Relaxed point defects in ScZr2Ni2 (R-3)

Each is one defect in a periodic cell, named by the atoms that it adds and removes. Nearby atoms may have rearranged, and its site needn't be the most stable one. Unless it was free, the lattice is the bulk crystal's, which may come from another functional.

One interstitial N atom (NNi24Sc12Zr24), relaxed in r2SCAN with the lattice free:
61
Lattice="7.9829 4.6089 -4.8804 7.9829 -4.6089 4.8804 0 -9.2179 -4.8804" pbc="T T T"
Sc 7.967 -4.612 -6.694
Ni 10.454 -4.114 -6.365
Ni 7.269 -7.052 -6.344
Ni 6.299 -2.702 -6.302
Zr 10.029 -7.04 -6.008
Zr 4.815 -5.214 -6.044
Zr 9.077 -1.653 -5.971
Sc 3.983 -2.321 -4.88
Sc 11.966 -2.321 -4.88
Sc 7.975 4.592 -4.88
Zr 2.925 -9.898 -3.808
Zr 7.083 -6.363 -3.808
Zr 15.085 -6.358 -3.752
Zr 1.942 -4.529 -3.808
Zr 9.943 -4.489 -3.789
Zr 6.911 -3.004 -3.752
Zr 11.1 0.514 -3.789
Zr 10.896 -9.961 -3.717
Zr 5.884 2.426 -3.716
Ni 5.663 -8.825 -3.451
Ni 1.502 -7.437 -3.451
Ni 9.463 -7.419 -3.458
Ni 4.784 -4.528 -3.451
Ni 8.803 2.396 -3.458
Ni 13.715 -8.754 -3.416
Ni 12.763 -4.526 -3.396
Ni 9.658 -1.908 -3.396
Ni 5.52 -0.619 -3.416
Sc 3.983 -6.93 -3.084
Sc 11.951 -6.93 -3.066
Sc 7.982 -0.003 -3.066
N 3.983 2.288 -2.44
Sc 7.967 -9.248 -1.813
Sc 3.998 -2.321 -1.813
Sc 11.966 -2.321 -1.795
Ni 10.429 -8.632 -1.464
Ni 6.291 -7.343 -1.484
Ni 3.186 -4.724 -1.484
Ni 2.234 -0.496 -1.464
Ni 7.146 -11.647 -1.421
Ni 11.165 -4.723 -1.429
Ni 6.486 -1.832 -1.421
Ni 14.447 -1.814 -1.429
Ni 10.286 -0.426 -1.429
Zr 10.065 -11.676 -1.163
Zr 5.053 0.71 -1.163
Zr 4.849 -9.765 -1.091
Zr 9.038 -6.247 -1.128
Zr 6.006 -4.762 -1.091
Zr 14.007 -4.722 -1.071
Zr 0.864 -2.893 -1.128
Zr 8.866 -2.888 -1.071
Zr 13.024 0.647 -1.071
Sc 7.975 -0.017 0
Zr 6.872 -7.598 1.091
Zr 5.92 -2.211 1.129
Zr 11.134 -4.036 1.164
Ni 9.65 -6.549 1.422
Ni 5.495 -5.137 1.485
Ni 8.68 -2.199 1.464
Sc 7.982 -4.639 1.814
